Relaxed structures: Al3Sc(111) on LaOBr(001) (matlockite structure)

The metal film is strained to fit the substrate, and the learned potential PET-MAD placed it. DFT then relaxed the substrate's upper half and the film's two nearest planes, with the rest of the film rigid.

The substrate's slab alone (20 Br, 20 La and 20 O atoms), relaxed in r2SCAN+rVV10:
60
Lattice="4.1434 4.1434 0 -12.4303 8.2869 0 0 0 34.3416" pbc="T T F"
Br -2.073 4.141 5.5
Br 2.07 4.141 5.5
Br -10.36 8.285 5.5
Br -6.217 8.285 5.5
Br -2.073 8.285 5.5
La -0.002 2.07 7.087
La -8.289 6.213 7.087
La -4.145 6.213 7.087
La -0.002 6.213 7.087
La -8.289 10.357 7.087
O -2.074 2.07 8.278
O 2.07 2.07 8.278
O -4.146 4.142 8.278
O -0.002 4.142 8.278
O 4.141 4.142 8.278
O -6.217 6.213 8.278
O -2.074 6.213 8.278
O -8.289 8.285 8.278
O -4.146 8.285 8.278
O -6.217 10.357 8.278
La -2.073 4.142 9.472
La 2.07 4.142 9.472
La -10.36 8.285 9.472
La -6.217 8.285 9.472
La -2.073 8.285 9.472
Br 0 2.072 10.97
Br -8.287 6.215 10.97
Br -4.143 6.215 10.97
Br 0 6.215 10.97
Br -8.287 10.359 10.97
Br -6.215 4.143 13.006
Br -2.072 4.143 13.006
Br 2.072 4.143 13.006
Br -10.359 8.287 13.006
Br -6.215 8.287 13.006
La -0.002 2.07 14.503
La -8.289 6.213 14.503
La -4.145 6.213 14.503
La -0.002 6.213 14.503
La -8.289 10.357 14.503
O -2.074 2.07 15.696
O 2.069 2.07 15.696
O -4.146 4.141 15.696
O -0.003 4.141 15.696
O 4.141 4.141 15.696
O -6.218 6.213 15.696
O -2.074 6.213 15.696
O -8.289 8.285 15.696
O -4.146 8.285 15.696
O -6.218 10.357 15.696
La -2.074 4.141 16.887
La 2.069 4.141 16.887
La -10.361 8.285 16.887
La -6.218 8.285 16.887
La -2.074 8.285 16.887
Br -0.002 2.07 18.474
Br -8.289 6.213 18.474
Br -4.146 6.213 18.474
Br -0.002 6.213 18.474
Br -8.289 10.356 18.474

The strained film alone (36 Al and 12 Sc atoms), relaxed in r2SCAN+rVV10:
48
Lattice="4.1434 4.1434 0 -12.4303 8.2869 0 0 0 34.3416" pbc="T T F"
Al -1.279 1.157 20.642
Al 0.848 3.289 20.643
Al -4.676 4.67 20.643
Al 0.138 6.01 20.608
Al -2.661 6.682 20.642
Al -5.387 7.391 20.608
Al -8.185 8.063 20.642
Al -10.912 8.772 20.608
Al -6.057 10.194 20.643
Sc -1.928 3.935 20.778
Sc -7.453 5.316 20.778
Sc -8.834 10.841 20.778
Sc 0.353 1.653 23.122
Al -2.42 2.307 23.073
Al 2.413 3.736 23.076
Al -0.298 4.427 23.072
Al -3.111 5.117 23.076
Al -5.823 5.808 23.072
Al -8.636 6.498 23.076
Sc -1.028 7.178 23.122
Al -3.801 7.831 23.073
Sc -6.553 8.559 23.122
Al -9.326 9.212 23.073
Al -7.204 11.332 23.072
Al 1.963 2.113 25.474
Al -0.8 2.804 25.474
Al -3.562 3.495 25.474
Al 4.034 4.185 25.474
Sc 1.272 4.876 25.474
Al -1.49 5.566 25.474
Sc -4.252 6.257 25.474
Al -7.015 6.947 25.474
Sc -9.777 7.638 25.474
Al -2.181 8.329 25.474
Al -4.943 9.019 25.474
Al -7.705 9.71 25.474
Al -1.26 1.193 27.829
Al 0.812 3.264 27.829
Sc -1.951 3.955 27.829
Al -4.713 4.646 27.829
Sc -7.475 5.336 27.829
Al 0.121 6.027 27.829
Al -2.641 6.717 27.829
Al -5.403 7.408 27.829
Al -8.166 8.098 27.829
Al -10.928 8.789 27.829
Al -6.094 10.17 27.829
Sc -8.856 10.861 27.829
